Relaxed structures from a DFT study of interstitial Ag in SiC (P63mc)

They can include metastable forms and reference structures, such as a clean host or a free molecule. Learned potentials proposed many of the starting structures, and made any amorphous part.

A periodic cell (AgC92Si92, charge +1), relaxed in r2SCAN:
185
Lattice="1.5389 7.9964 10.0772 10.7724 7.9964 0 -9.2335 10.6619 0" pbc="T T T"
Si -0.006 5.327 0.001
Si 3.08 5.328 0.001
Si -1.542 7.994 0.005
Si 1.537 7.987 0.009
Si 4.616 7.994 0.003
Si -3.078 10.663 0.002
Si -0.003 10.657 0.004
Si 3.076 10.656 0.001
Si -1.536 13.331 0.004
Si 4.623 13.322 0.001
C 1.538 2.707 1.84
C -6.12 10.641 1.841
C 9.149 10.709 1.84
C -4.533 13.375 1.843
C 3.077 15.896 1.839
C 1.502 18.636 1.838
C -0.01 5.335 1.891
C 3.085 5.334 1.891
C -4.619 7.99 1.889
C -1.545 7.997 1.891
C 1.536 7.991 1.893
C 4.615 7.997 1.889
C 7.688 8.001 1.887
C -3.072 10.663 1.891
C 0 10.655 1.888
C 3.073 10.655 1.886
C 6.139 10.662 1.885
C -1.523 13.329 1.889
C 1.538 13.309 1.883
C 4.617 13.31 1.886
C 7.682 13.335 1.886
C -3.063 16.006 1.887
C 0.003 15.986 1.887
Si 10.628 9.854 2.409
Si -6.013 12.521 2.413
Si 3.076 17.603 2.411
Si -1.561 4.471 2.519
Si 1.537 4.461 2.51
Si -3.081 7.108 2.521
Si -0.006 7.112 2.522
Si 3.079 7.112 2.521
Si 6.153 7.115 2.52
Si -4.603 9.763 2.511
Si -1.535 9.771 2.521
Si 1.537 9.769 2.519
Si 4.607 9.771 2.518
Si 7.657 9.774 2.518
Si -3.04 12.438 2.521
Si 0.006 12.428 2.519
Si 3.076 12.426 2.518
Si 6.151 12.433 2.519
Si -4.595 15.135 2.521
Si -1.534 15.103 2.521
Si 1.524 15.068 2.519
Si 4.631 15.07 2.519
Si -0.017 17.76 2.509
Ag 3.078 19.544 3.593
C 1.537 4.481 4.411
C -0.01 7.115 4.414
C 3.077 7.114 4.413
C -4.588 9.754 4.411
C -1.535 9.772 4.413
C 1.536 9.769 4.411
C 4.609 9.774 4.411
C 7.669 9.779 4.412
C -3.052 12.442 4.412
C 0.004 12.429 4.412
C 3.076 12.429 4.411
C 6.152 12.434 4.413
C 9.214 12.455 4.413
C -4.596 15.123 4.414
C -1.537 15.099 4.413
C 1.532 15.076 4.413
C 4.621 15.077 4.413
C 7.69 15.102 4.413
C -3.082 17.776 4.414
C -0.033 17.75 4.411
C -6.037 12.508 4.484
C 3.076 17.631 4.484
C 1.418 20.502 4.479
Si -0.018 5.348 5.036
Si -1.547 7.999 5.036
Si 1.534 7.996 5.033
Si 4.612 8.002 5.033
Si -3.059 10.663 5.037
Si 0.002 10.656 5.034
Si 3.072 10.655 5.034
Si 6.138 10.663 5.037
Si -1.522 13.326 5.038
Si 1.538 13.307 5.039
Si 4.615 13.308 5.04
Si 7.681 13.335 5.039
Si -6.141 16.009 5.035
Si -3.064 16.005 5.039
Si -0.004 15.972 5.041
Si 6.157 15.972 5.04
Si -1.558 18.665 5.038
Si 9.164 10.701 5.068
Si -4.545 13.366 5.068
Si 3.076 15.91 5.072
Si 1.438 18.599 5.132
Si 4.716 18.6 5.133
Si 3.075 21.439 5.128
C 1.534 7.993 6.92
C -3.078 10.662 6.922
C -0.005 10.66 6.92
C 3.073 10.658 6.922
C 6.152 10.663 6.925
C -4.594 13.335 6.946
C -1.533 13.328 6.925
C 1.537 13.32 6.927
C 4.615 13.321 6.927
C 7.689 13.332 6.926
C 10.764 13.328 6.922
C -6.151 15.99 6.921
C -3.069 15.997 6.926
C 0.002 15.988 6.929
C 6.151 15.988 6.927
C 9.226 15.993 6.921
C -4.617 18.658 6.921
C -1.54 18.662 6.924
C -0.017 21.334 6.946
C 3.076 15.968 6.952
C 1.527 18.65 6.974
C 4.626 18.65 6.974
C 3.076 21.333 6.969
Si -0.008 8.883 7.544
Si 3.074 8.882 7.546
Si 1.533 11.547 7.549
Si 4.613 11.548 7.55
Si -7.697 16.876 7.543
Si -4.61 16.881 7.548
Si -3.079 19.549 7.55
Si -1.542 11.553 7.55
Si 7.686 11.562 7.562
Si -3.062 14.225 7.568
Si 0.002 14.21 7.561
Si 3.075 14.196 7.573
Si 6.151 14.212 7.561
Si 9.228 14.221 7.557
Si -1.535 16.885 7.559
Si 1.538 16.859 7.581
Si 4.615 16.859 7.58
Si 7.69 16.881 7.555
Si 3.076 19.543 7.574
Si -0.018 19.556 7.578
Si 6.173 19.553 7.576
Si 1.522 22.223 7.575
Si 4.635 22.213 7.566
C 3.076 8.883 9.44
C -1.556 11.559 9.437
C 1.527 11.551 9.44
C 4.623 11.551 9.441
C -4.616 16.873 9.439
C 7.69 16.881 9.449
C 10.762 16.885 9.437
C -3.071 19.553 9.441
C -1.528 22.224 9.445
C 4.622 22.195 9.444
C 3.079 24.866 9.435
C -3.075 14.22 9.457
C -0.001 14.215 9.455
C 3.076 14.205 9.463
C 6.155 14.215 9.454
C 9.235 14.22 9.452
C -1.538 16.884 9.454
C 1.538 16.873 9.465
C 4.613 16.872 9.464
C 3.075 19.541 9.456
C 6.156 19.545 9.459
C -0.003 19.55 9.463
C 1.538 22.213 9.459
Si 1.528 7.99 10.037
Si -0.026 10.673 10.033
Si 3.075 10.669 10.04
Si -4.61 18.654 10.04
Si -3.057 21.337 10.038
Si 4.618 23.964 10.034
Si -1.542 13.331 10.075
Si 7.698 13.335 10.076
Si -3.077 15.993 10.076
Si 9.229 15.996 10.072
Si 7.689 18.656 10.075
Si 3.077 21.317 10.075
Si 1.539 23.989 10.075

A periodic cell (AgC48Si48, charge +1), relaxed in r2SCAN:
97
Lattice="0 0 10.0772 9.2335 5.3309 0 0 10.6619 0" pbc="T T T"
Si 1.534 2.672 0.016
Si 4.64 2.76 0.022
Si 0.045 5.294 0.014
Si 3.065 5.314 0.009
Si 9.149 5.321 0.014
Si 6.164 5.352 0.015
Si 1.422 7.901 0.049
Si 7.722 7.984 0.018
Si 7.679 13.344 0.003
Si 4.614 7.861 0.071
Si 6.356 10.775 0.053
Si 2.614 10.513 0.225
C 1.525 2.659 1.897
C 4.598 2.671 1.904
C 3.062 5.325 1.893
C 6.144 5.335 1.898
C 9.208 5.318 1.905
C 1.494 7.97 1.926
C 4.599 7.979 1.918
C 7.687 7.987 1.899
C 9.227 10.644 1.898
C 6.16 10.67 1.905
C 7.674 13.322 1.893
C 3.015 10.643 1.983
Si 3.057 1.79 2.538
Si 1.529 4.433 2.537
Si 7.667 4.433 2.537
Si 4.602 4.454 2.528
Si 3.046 7.091 2.541
Si 6.154 7.099 2.542
Si 9.222 7.098 2.535
Si 4.609 9.764 2.518
Si 7.696 9.757 2.533
Si 9.192 12.412 2.543
Si 6.138 12.45 2.533
Si 1.472 9.735 2.596
C 3.072 1.78 4.423
C 1.535 4.433 4.425
C 7.68 4.437 4.427
C 4.608 4.464 4.405
C 3.056 7.104 4.427
C 6.15 7.108 4.425
C 9.232 7.095 4.423
C 4.612 9.77 4.41
C 7.697 9.759 4.41
C 6.14 12.441 4.417
C 9.201 12.42 4.425
C 1.515 9.758 4.462
Si 4.609 2.697 5.009
Si 3.069 5.329 5.048
Si 6.147 5.335 5.045
Si 1.503 7.972 5.039
Si 4.606 7.991 5.035
Si 7.698 7.988 5.034
Si 9.228 10.646 5.045
Si 3.075 10.662 5.043
Si 6.166 10.654 5.017
Si 1.534 2.659 5.051
Si 9.214 5.325 5.062
Si 7.675 13.323 5.051
C 1.54 2.658 6.94
C 4.617 2.754 6.869
C 0.004 5.312 6.927
C 3.07 5.335 6.935
C 6.16 5.348 6.927
C 1.479 7.96 6.912
C 4.604 7.985 6.929
C 7.717 7.982 6.913
C 3.092 10.673 6.941
C 6.193 10.655 6.886
C 7.674 13.325 6.939
C 9.227 15.985 6.944
Si 2.994 8.815 7.493
Si 6.198 8.858 7.519
Si 4.73 11.697 7.461
Si 0.005 3.545 7.566
Si 3.071 3.562 7.559
Si 6.157 3.586 7.569
Si 1.528 6.194 7.568
Si 4.615 6.209 7.557
Si 7.694 6.222 7.563
Si 1.536 11.544 7.559
Si 7.719 11.546 7.557
Si 9.206 14.209 7.567
Ag 4.377 10.039 9.139
C 5.061 11.888 9.312
C 1.434 0.905 9.461
C 0.005 3.54 9.461
C 3.067 3.549 9.457
C 6.179 3.627 9.464
C 1.541 6.172 9.461
C 4.612 6.173 9.454
C 7.674 6.239 9.457
C 2.906 8.693 9.488
C 6.218 8.847 9.453
C 7.834 11.569 9.452
C 9.205 14.215 9.464

A periodic cell (AgC48Si48, charge +1), relaxed in r2SCAN:
97
Lattice="0 0 10.0772 9.2335 5.3309 0 0 10.6619 0" pbc="T T T"
Si 1.53 8.023 0.003
Si 7.67 7.993 0.001
Si 4.625 13.323 0.005
C 1.528 2.65 1.852
C 3.084 5.347 1.854
C 6.154 5.337 1.872
C 9.22 5.328 1.87
C 1.528 8.013 1.876
C 4.612 8.008 1.871
C 7.673 7.996 1.874
C 3.069 10.659 1.872
C 6.137 10.668 1.871
C 9.205 10.676 1.851
C 4.615 13.325 1.877
C 7.678 13.339 1.873
Si 1.526 4.446 2.405
Si 4.62 4.443 2.479
Si 7.683 4.447 2.506
Si 3.07 7.13 2.478
Si 6.138 7.109 2.506
Si 9.208 7.101 2.479
Si 1.526 9.785 2.506
Si 4.605 9.778 2.505
Si 7.668 9.773 2.48
Si 3.075 12.433 2.481
Si 6.149 12.439 2.506
Si 9.217 12.457 2.481
C 1.516 4.442 4.218
C 4.651 4.436 4.372
C 7.683 4.446 4.396
C 6.139 7.111 4.399
C 9.181 7.078 4.37
C 3.078 7.163 4.371
C 1.526 9.782 4.398
C 4.604 9.78 4.395
C 7.633 9.764 4.373
C 3.095 12.414 4.376
C 6.145 12.442 4.399
C 9.209 12.486 4.375
Si 1.518 2.532 4.909
Si 3.195 5.413 4.904
Si 9.099 10.732 4.915
Si 4.611 2.668 5.016
Si 6.169 5.341 5.027
Si 1.526 8.011 5.017
Si 4.621 8.021 5.027
Si 7.673 7.997 5.017
Si 3.073 10.646 5.027
Si 6.122 10.673 5.027
Si 7.667 13.348 5.027
Si 9.215 15.975 5.027
Ag 1.563 4.454 6.286
C 6.172 5.337 6.911
C 4.622 8.024 6.911
C 7.642 7.977 6.903
C 1.529 8.05 6.902
C 3.078 10.649 6.91
C 6.128 10.672 6.91
C 4.648 13.31 6.903
C 7.674 13.346 6.91
C 9.217 15.979 6.91
C 1.498 2.509 6.969
C 3.222 5.432 6.976
C 9.086 10.73 6.967
Si 6.161 3.574 7.547
Si 7.696 6.206 7.546
Si 3.089 8.894 7.545
Si 6.137 8.909 7.546
Si 4.601 11.54 7.546
Si 9.205 14.224 7.546
Si 4.696 6.276 7.571
Si 1.539 6.372 7.648
Si 9.106 8.811 7.638
Si 1.532 11.469 7.567
Si 7.616 11.596 7.565
Si 3.204 3.497 7.654
C 6.144 3.567 9.439
C 4.639 6.243 9.45
C 7.695 6.226 9.438
C 3.075 8.884 9.438
C 6.152 8.9 9.438
C 1.532 11.524 9.447
C 4.601 11.556 9.438
C 7.66 11.573 9.446
C 9.221 14.216 9.438
C 3.08 3.555 9.49
C 1.532 6.238 9.487
C 9.216 8.886 9.481
Si 1.528 2.641 10.054
Si 6.159 5.34 10.069
Si 9.222 5.326 10.067
Si 3.097 5.354 10.057
Si 4.618 8.011 10.068
Si 3.071 10.656 10.068
Si 6.137 10.672 10.068
Si 9.198 10.682 10.053
Si 7.677 13.34 10.068

A periodic cell (AgC48Si48, charge +2, atomic moments summing to 0.6 μB), relaxed in r2SCAN:
97
Lattice="0 0 10.0772 9.2335 5.3309 0 0 10.6619 0" pbc="T T T"
Si 1.56 2.683 0.026
Si 4.615 2.665 0.026
Si 3.123 5.319 0.04
Si 6.169 5.35 0.026
Si 4.639 7.997 0.026
Si 7.696 8.014 0.026
Si 6.131 10.649 0.04
Si 3.086 10.68 0.026
Si 0.01 0.111 0.087
Si 0.01 5.283 0.062
Si 1.664 8.021 0.185
Si 7.591 13.355 0.179
C 1.552 2.682 1.908
C 4.62 2.669 1.909
C 0.008 5.331 1.927
C 3.102 5.329 1.918
C 6.17 5.341 1.911
C 4.632 7.998 1.91
C 7.7 8.012 1.909
C 3.083 10.671 1.91
C 6.149 10.661 1.918
C 0.01 0.05 1.976
C 1.582 7.991 2.018
C 7.67 13.322 2.015
Si 3.08 1.787 2.542
Si 1.56 4.449 2.546
Si 4.637 4.439 2.544
Si 6.17 7.118 2.545
Si 4.613 9.768 2.544
Si 7.688 9.779 2.546
Si 0.009 1.834 2.551
Si 7.697 4.472 2.558
Si 0.008 7.096 2.556
Si 3.132 7.087 2.564
Si 1.554 9.804 2.559
Si 6.118 12.42 2.562
C 0.009 1.843 4.429
C 3.08 1.786 4.438
C 4.643 4.437 4.434
C 1.558 4.455 4.436
C 7.705 4.462 4.44
C 0.008 7.103 4.431
C 3.127 7.09 4.435
C 6.17 7.116 4.441
C 1.547 9.795 4.441
C 4.608 9.769 4.434
C 7.69 9.786 4.436
C 6.122 12.421 4.431
Si 0.01 0.083 4.966
Si 0.008 5.322 5.043
Si 3.111 5.319 5.042
Si 1.586 7.98 4.957
Si 6.141 10.651 5.045
Si 7.663 13.309 4.957
Si 1.559 2.689 5.066
Si 4.615 2.669 5.068
Si 6.162 5.344 5.065
Si 4.637 8.001 5.069
Si 7.693 8.021 5.066
Si 3.091 10.677 5.066
C 1.606 8.006 6.846
C 7.644 13.333 6.843
C 0.01 0.124 6.89
C 0.01 5.308 6.929
C 3.137 5.307 6.926
Si 0.006 9.027 6.918
C 6.117 10.639 6.928
C 1.558 2.683 6.952
C 6.171 5.344 6.953
C 4.624 7.996 6.955
C 7.693 8.013 6.953
C 3.083 10.676 6.954
C 4.629 13.327 6.955
Si 1.626 6.138 7.513
Si 7.629 11.472 7.516
Si 1.573 0.922 7.584
Si 0.009 3.544 7.584
Si 3.102 3.548 7.586
Si 6.151 3.575 7.575
Si 4.641 6.228 7.587
Si 7.682 6.253 7.585
Si 3.105 8.908 7.576
Si 6.154 8.879 7.588
Si 4.615 11.559 7.588
Ag 0.021 7.587 8.538
C 1.551 0.909 9.473
C 0.012 3.546 9.475
C 3.096 3.561 9.473
C 6.157 3.569 9.479
C 1.587 6.194 9.508
C 4.634 6.227 9.475
C 7.705 6.241 9.473
C 3.098 8.899 9.48
C 6.162 8.889 9.475
C 7.669 11.53 9.506
C 4.622 11.557 9.477
C 0.012 8.978 10.019

A periodic cell (AgC48Si48, charge +2, net moment 1 μB), relaxed in HSE06:
97
Lattice="0 0 10.0772 9.2335 5.3309 0 0 10.6619 0" pbc="T T T"
Si 4.605 2.661 0.001
Si 3.059 5.327 0.001
Si 4.612 7.995 0
Si 6.145 10.672 0
Si 9.229 10.667 0.001
Ag 8.667 5.641 0.853
C 1.541 2.652 1.897
C 0.002 5.326 1.883
C 3.079 5.324 1.878
C 6.17 5.319 1.897
C 1.538 7.994 1.883
C 4.621 7.988 1.882
C 7.708 7.98 1.893
C 3.075 10.655 1.881
C 6.157 10.655 1.877
C 4.617 13.319 1.883
C 7.7 13.323 1.896
Si 1.543 4.448 2.509
Si 4.605 4.429 2.511
Si 0.004 7.097 2.519
Si 3.085 7.092 2.504
Si 6.153 7.104 2.524
Si 4.627 9.764 2.504
Si 7.693 9.779 2.509
Si 3.084 12.429 2.52
Si 6.147 12.422 2.51
Si 1.632 9.713 2.624
C 0.065 10.619 2.643
Si 0.041 1.862 2.702
Si 7.634 15.014 2.703
C 4.604 4.427 4.398
C 1.539 4.455 4.399
C 0.002 7.107 4.413
C 3.095 7.091 4.395
C 6.163 7.099 4.414
C 4.632 9.758 4.394
C 7.693 9.787 4.395
C 3.074 12.432 4.413
C 6.142 12.425 4.399
C 1.599 9.734 4.524
C 0.003 1.83 4.563
C 7.65 15.069 4.563
Si 1.571 2.708 5.049
Si -0.001 5.329 5.03
Si 3.08 5.324 5.025
Si 6.104 5.326 5.045
Si 1.567 7.947 5.035
Si 4.622 7.989 5.028
Si 7.669 8.04 5.044
Si 0.017 10.651 5.016
Si 3.131 10.658 5.035
Si 6.154 10.656 5.025
Si 4.615 13.319 5.031
Si 7.672 13.271 5.048
C 1.562 2.721 6.912
C 0.001 5.325 6.922
C 3.079 5.327 6.917
C 6.106 5.319 6.906
C 1.577 7.945 6.903
C 4.615 7.992 6.919
C 7.675 8.038 6.905
C 3.137 10.649 6.902
C 6.157 10.657 6.917
C 4.619 13.324 6.923
C 7.658 13.273 6.911
C 0.019 10.646 7.01
Si 7.572 6.286 7.429
Si 0.001 8.688 7.445
Si 1.706 11.644 7.443
Si 3.104 3.574 7.569
Si 1.546 6.184 7.567
Si 4.589 6.226 7.561
Si 3.089 8.876 7.553
Si 6.133 8.9 7.56
Si 9.231 8.894 7.553
Si 7.688 11.511 7.57
Si 4.648 11.555 7.564
Si 6.146 14.206 7.552
Si 0.081 10.613 8.894
C 7.584 6.277 9.273
C 0.005 8.819 9.332
C 1.598 11.575 9.33
C 6.149 3.552 9.444
C 3.076 8.882 9.443
C 9.227 8.886 9.445
C 3.068 3.551 9.46
C 1.532 6.218 9.457
C 4.585 6.222 9.452
C 6.135 8.905 9.45
C 4.612 11.554 9.454
C 7.689 11.552 9.461
Si 6.101 5.32 10.042
Si 7.672 8.038 10.04
Si 1.522 2.664 10.069
Si 1.547 7.998 10.065
Si 3.078 10.648 10.062
Si 7.684 13.333 10.068

A periodic cell (AgC48Si48, charge +1), relaxed in HSE06:
97
Lattice="0 0 10.0772 9.2335 5.3309 0 0 10.6619 0" pbc="T T T"
Si 4.61 2.663 0.003
Si 3.061 5.327 0.003
Si 4.61 7.996 0.002
Si 6.149 10.671 0.003
Si 9.229 10.662 0.004
Ag 8.698 5.612 0.87
C 1.538 2.66 1.891
C 4.611 2.661 1.886
C 3.069 5.329 1.881
C 6.145 5.32 1.902
C 1.535 7.999 1.878
C 4.615 7.992 1.884
C 7.693 8.001 1.9
C 3.07 10.656 1.88
C 6.15 10.659 1.881
C 9.229 10.661 1.887
C 7.692 13.321 1.891
Si 4.594 4.434 2.518
Si 1.538 4.451 2.511
Si 0.001 7.104 2.52
Si 3.077 7.098 2.506
Si 6.147 7.106 2.528
Si 4.621 9.768 2.506
Si 7.684 9.785 2.517
Si 3.076 12.431 2.52
Si 6.142 12.425 2.512
Si 1.62 9.72 2.625
Si 0.024 1.881 2.685
C 0.043 10.632 2.701
Si 7.606 15.017 2.692
C 4.595 4.427 4.406
C 1.541 4.461 4.402
C 0.001 7.112 4.415
C 3.098 7.087 4.396
C 6.164 7.098 4.42
C 4.641 9.758 4.396
C 7.693 9.791 4.406
C 3.07 12.428 4.415
C 6.137 12.419 4.402
C 0.001 1.88 4.544
C 1.645 9.707 4.513
C 7.601 15.044 4.549
Si 0.013 10.65 4.668
Si 0.001 5.334 5.032
Si 3.079 5.326 5.03
Si 1.575 7.949 5.043
Si 4.623 7.988 5.029
Si 3.133 10.647 5.042
Si 6.157 10.655 5.03
Si 4.611 13.318 5.032
Si 1.565 2.711 5.053
Si 6.102 5.321 5.058
Si 7.672 8.039 5.058
Si 7.665 13.274 5.055
C 1.567 2.717 6.913
C 0.002 5.321 6.924
C 3.082 5.326 6.923
C 6.113 5.322 6.92
C 1.577 7.939 6.906
C 4.616 7.993 6.921
C 7.677 8.029 6.92
C 3.144 10.65 6.905
C 6.159 10.653 6.922
C 4.622 13.324 6.924
C 7.661 13.271 6.915
C 0.026 10.643 7.054
Si 7.612 6.263 7.436
Si 0.004 8.722 7.426
Si 1.682 11.624 7.425
Si 0.002 3.556 7.556
Si 3.104 3.569 7.57
Si 1.546 6.185 7.568
Si 4.595 6.226 7.566
Si 3.087 8.876 7.552
Si 6.137 8.894 7.566
Si 7.692 11.513 7.571
Si 4.648 11.555 7.567
Si 6.151 14.207 7.556
Si 0.107 10.602 8.922
C 7.59 6.278 9.304
C 0.014 8.798 9.324
C 1.623 11.58 9.322
C 6.154 3.555 9.448
C 3.077 8.883 9.444
C 9.229 8.881 9.45
C 3.075 3.553 9.461
C 1.533 6.209 9.457
C 4.586 6.222 9.456
C 6.137 8.905 9.457
C 7.692 11.549 9.461
C 4.621 11.555 9.457
Si 1.53 2.658 10.066
Si 6.108 5.326 10.054
Si 1.546 7.991 10.062
Si 7.673 8.032 10.055
Si 3.083 10.653 10.063
Si 7.692 13.332 10.066

A periodic cell (AgC48Si48, net moment 1 μB), relaxed in HSE06:
97
Lattice="0 0 10.0772 9.2335 5.3309 0 0 10.6619 0" pbc="T T T"
Si 0.003 5.33 0.008
Si 3.092 5.329 0.008
Si 6.166 5.343 0.009
Si 4.618 7.999 0.008
Si 6.162 10.674 0.008
Si 7.711 13.329 0.009
C 1.54 2.703 1.852
C 3.09 5.319 1.897
C 6.161 5.346 1.898
C 9.201 5.311 1.854
C 1.541 7.899 1.853
C 4.603 7.993 1.898
C 7.612 8.045 1.853
C 3.112 10.643 1.852
C 9.224 10.65 1.898
C 6.152 10.677 1.897
C 7.711 13.324 1.898
C 4.7 13.374 1.853
Si 3.215 1.855 2.429
Si 9.091 7.187 2.43
Si 1.537 9.61 2.43
Si 7.684 4.436 2.526
Si 1.538 4.451 2.525
Si 4.634 4.463 2.534
Si 3.087 7.078 2.534
Si 6.125 7.112 2.535
Si 4.624 9.767 2.525
Si 7.674 9.795 2.534
Si 6.183 12.443 2.534
Si 9.222 12.41 2.535
Ag 1.534 11.546 3.593
C 7.66 4.422 4.423
C 1.532 4.471 4.421
C 4.622 4.451 4.423
C 3.076 7.086 4.422
C 6.132 7.109 4.423
C 4.638 9.753 4.421
C 7.675 9.782 4.422
C 6.166 12.439 4.422
C 9.223 12.417 4.423
C 3.184 1.838 4.489
C 9.112 7.17 4.488
C 1.532 9.636 4.488
Si 4.677 2.699 5.081
Si 1.532 2.775 5.143
Si 3.087 5.327 5.053
Si 6.143 5.341 5.054
Si 9.132 5.272 5.142
Si 1.536 7.916 5.082
Si 4.604 7.981 5.054
Si 7.625 8.032 5.082
Si 3.171 10.601 5.143
Si 6.158 10.671 5.053
Si 9.214 10.657 5.055
Si 7.697 13.311 5.054
C 3.08 5.325 6.936
C 6.154 5.335 6.936
C 4.607 7.99 6.937
C 6.152 10.666 6.936
C 9.224 10.656 6.937
C 7.698 13.323 6.936
C 1.536 2.675 6.983
C 4.636 2.676 6.956
C 9.22 5.322 6.982
C 1.536 7.968 6.957
C 7.669 8.007 6.957
C 3.085 10.653 6.983
Si 3.099 3.56 7.574
Si 6.176 3.565 7.567
Si 1.538 6.196 7.567
Si 4.618 6.218 7.567
Si 7.678 6.232 7.574
Si 0.003 8.863 7.575
Si 3.075 8.863 7.573
Si 6.136 8.894 7.567
Si 9.213 8.892 7.573
Si 1.54 11.55 7.573
Si 4.634 11.564 7.574
Si 7.695 11.551 7.567
C 1.55 0.894 9.459
C 3.103 3.562 9.459
C 6.191 3.574 9.455
C 1.55 6.196 9.454
C 4.628 6.225 9.464
C 7.697 6.237 9.46
C 0.018 8.877 9.461
C 3.083 8.877 9.459
C 6.142 8.905 9.454
C 9.23 8.892 9.459
C 4.637 11.567 9.459
C 7.706 11.556 9.464
Si 4.654 2.686 10.049
Si 1.548 7.966 10.05
Si 7.674 8.018 10.05
Si 0 -0.001 10.055
Si 1.548 2.679 10.054
Si 3.095 10.661 10.054

A periodic cell (AgC48Si48, charge +3), relaxed in HSE06:
97
Lattice="0 0 10.0772 9.2335 5.3309 0 0 10.6619 0" pbc="T T T"
Si 4.629 2.683 0.001
Si 3.082 5.346 -0.001
Si 0 5.356 0.009
Si 4.628 8 0.009
Si 6.161 10.674 -0.001
C 8.76 15.718 1.52
Ag 1.174 0.695 1.743
C 4.655 2.699 1.894
C 1.58 2.781 1.904
C 3.09 5.334 1.889
C 0.003 5.35 1.906
C 6.103 5.37 1.892
C 1.557 7.934 1.885
C 4.623 8.007 1.907
C 7.639 8.062 1.885
C 3.187 10.659 1.903
C 6.151 10.686 1.889
C 7.689 13.276 1.893
Si 4.601 4.46 2.546
Si 3.132 7.065 2.541
Si 7.674 9.859 2.541
Si 6.152 12.431 2.546
Si 3.2 1.86 2.617
Si 7.516 4.348 2.577
Si 1.558 4.54 2.565
Si 6.145 7.124 2.556
Si 4.699 9.759 2.564
Si 9.231 12.439 2.556
Si 9.148 7.602 2.738
Si 1.907 9.474 2.735
C 1.548 4.473 4.439
C 4.618 4.454 4.427
C 7.689 4.45 4.422
C 0.008 7.124 4.437
C 3.094 7.117 4.426
C 6.163 7.124 4.437
C 4.638 9.783 4.439
C 7.7 9.799 4.426
C 6.156 12.451 4.428
C 3.092 1.797 4.465
C 9.228 7.171 4.49
C 1.58 9.755 4.489
Si 9.229 5.34 5.023
Si 1.568 2.712 5.093
Si 4.641 2.69 5.08
Si 3.093 5.346 5.069
Si 6.147 5.347 5.057
Si 0.004 5.352 5.068
Si 1.554 7.96 5.097
Si 4.627 8.006 5.069
Si 7.66 8.044 5.098
Si 3.122 10.68 5.093
Si 6.166 10.683 5.07
Si 7.695 13.328 5.057
C 0.003 5.346 6.944
C 3.084 5.343 6.945
C 6.146 5.34 6.927
C 9.232 5.341 6.916
C 1.557 7.988 6.948
C 4.622 8.008 6.945
C 7.687 8.033 6.949
C 6.16 10.677 6.946
C 7.689 13.33 6.927
C 1.547 2.688 6.958
C 4.628 2.683 6.951
C 3.092 10.674 6.957
Si 1.549 0.905 7.535
Si 7.666 6.252 7.509
Si 0.004 8.859 7.507
Si 3.097 3.574 7.57
Si 6.166 3.57 7.569
Si 1.545 6.216 7.579
Si 4.617 6.234 7.57
Si 3.09 8.887 7.566
Si 6.147 8.907 7.579
Si 9.232 8.91 7.567
Si 4.634 11.573 7.57
Si 7.698 11.558 7.57
C 1.528 0.893 9.44
C 7.629 6.269 9.392
C 0.002 8.817 9.39
C 3.097 3.573 9.46
C 6.167 3.571 9.466
C 1.544 6.223 9.469
C 4.609 6.233 9.463
C 3.09 8.883 9.461
C 6.152 8.903 9.47
C 9.228 8.913 9.461
C 4.633 11.574 9.46
C 7.693 11.552 9.463
Si 9.113 5.27 9.791
Si 1.543 2.738 10.022
Si 3.132 10.646 10.023
Si 6.132 5.345 10.072
Si 1.555 7.995 10.058
Si 7.692 8.027 10.058
Si 7.686 13.315 10.072

A periodic cell (AgC48Si48, charge +2, net moment 1 μB), relaxed in DD-RSH-CAM:
97
Lattice="0 0 10.0772 9.2335 5.3309 0 0 10.6619 0" pbc="T T T"
Si 4.605 2.661 0.001
Si 3.059 5.327 0.001
Si 4.612 7.995 0
Si 6.145 10.672 -0.001
Si 9.229 10.667 0.001
Ag 8.668 5.641 0.853
C 1.541 2.651 1.897
C 0.002 5.326 1.883
C 3.079 5.324 1.878
C 6.171 5.318 1.896
C 1.538 7.994 1.883
C 4.622 7.987 1.882
C 7.709 7.979 1.892
C 3.075 10.655 1.881
C 6.157 10.655 1.877
C 4.617 13.319 1.883
C 7.701 13.324 1.896
Si 1.543 4.447 2.509
Si 4.605 4.429 2.51
Si 0.004 7.097 2.519
Si 3.085 7.092 2.504
Si 6.154 7.103 2.523
Si 4.628 9.764 2.503
Si 7.693 9.778 2.508
Si 3.084 12.429 2.52
Si 6.147 12.422 2.51
Si 1.633 9.712 2.625
Si 0.041 1.861 2.704
C 0.065 10.618 2.65
Si 7.634 15.015 2.705
C 4.604 4.427 4.398
C 1.539 4.454 4.399
C 0.002 7.107 4.413
C 3.095 7.091 4.394
C 6.163 7.099 4.414
C 4.632 9.758 4.393
C 7.693 9.788 4.395
C 3.074 12.432 4.413
C 6.142 12.425 4.399
C 1.6 9.734 4.526
C 0.003 1.83 4.564
C 7.65 15.069 4.565
Si 1.572 2.708 5.05
Si -0.001 5.328 5.03
Si 3.08 5.324 5.024
Si 6.104 5.326 5.044
Si 1.567 7.947 5.036
Si 4.622 7.989 5.027
Si 7.668 8.04 5.043
Si 0.018 10.651 5.018
Si 3.131 10.658 5.035
Si 6.154 10.656 5.025
Si 4.615 13.319 5.031
Si 7.672 13.271 5.049
C 1.562 2.721 6.912
C 0.001 5.325 6.922
C 3.079 5.327 6.917
C 6.105 5.319 6.904
C 1.577 7.944 6.902
C 4.614 7.993 6.919
C 7.674 8.039 6.903
C 3.137 10.649 6.902
C 6.157 10.657 6.917
C 4.619 13.324 6.923
C 7.658 13.272 6.91
C 0.018 10.646 7.012
Si 7.57 6.287 7.427
Si 0.001 8.688 7.447
Si 1.706 11.644 7.444
Si 3.104 3.574 7.569
Si 1.546 6.184 7.567
Si 4.588 6.226 7.561
Si 3.089 8.876 7.553
Si 6.133 8.9 7.559
Si 9.231 8.893 7.553
Si 7.689 11.511 7.57
Si 4.648 11.555 7.564
Si 6.146 14.206 7.552
Si 0.078 10.615 8.895
C 7.581 6.279 9.268
C 0.006 8.821 9.333
C 1.597 11.574 9.332
C 6.149 3.552 9.443
C 3.077 8.881 9.443
C 9.227 8.887 9.445
C 3.068 3.551 9.461
C 1.532 6.219 9.457
C 4.585 6.222 9.452
C 6.136 8.906 9.45
C 4.612 11.554 9.455
C 7.689 11.553 9.461
Si 6.102 5.32 10.04
Si 7.672 8.038 10.039
Si 1.521 2.664 10.068
Si 1.547 7.999 10.064
Si 3.077 10.647 10.061
Si 7.684 13.334 10.067
